Relaxed structures: Sc2AlP3

Hydrostatic pressure was applied to Sc2AlP3. The atoms and the lattice relaxed at each pressure.

Sc2AlP3 (P-6m2), at 2.5 GPa, relaxed in PBEsol (VASP):
{"group": "P-6m2", "cell": {"a": 3.617, "c": 9.212}, "sites": [["Al", "1f", "2/3", "1/3", 0.5], ["P", "1a", 0, 0, 0], ["P", "2h", "1/3", "2/3", 0.3419], ["Sc", "2i", "2/3", "1/3", 0.173]]}

Sc2AlP3 (P-6m2), at 5 GPa, relaxed in PBEsol (VASP):
{"group": "P-6m2", "cell": {"a": 3.589, "c": 9.154}, "sites": [["Al", "1f", "2/3", "1/3", 0.5], ["P", "1a", 0, 0, 0], ["P", "2h", "1/3", "2/3", 0.3422], ["Sc", "2i", "2/3", "1/3", 0.1733]]}

Sc2AlP3 (P-6m2), at 10 GPa, relaxed in PBEsol (VASP):
{"group": "P-6m2", "cell": {"a": 3.539, "c": 9.052}, "sites": [["Al", "1f", "2/3", "1/3", 0.5], ["P", "1a", 0, 0, 0], ["P", "2h", "1/3", "2/3", 0.3426], ["Sc", "2i", "2/3", "1/3", 0.1737]]}
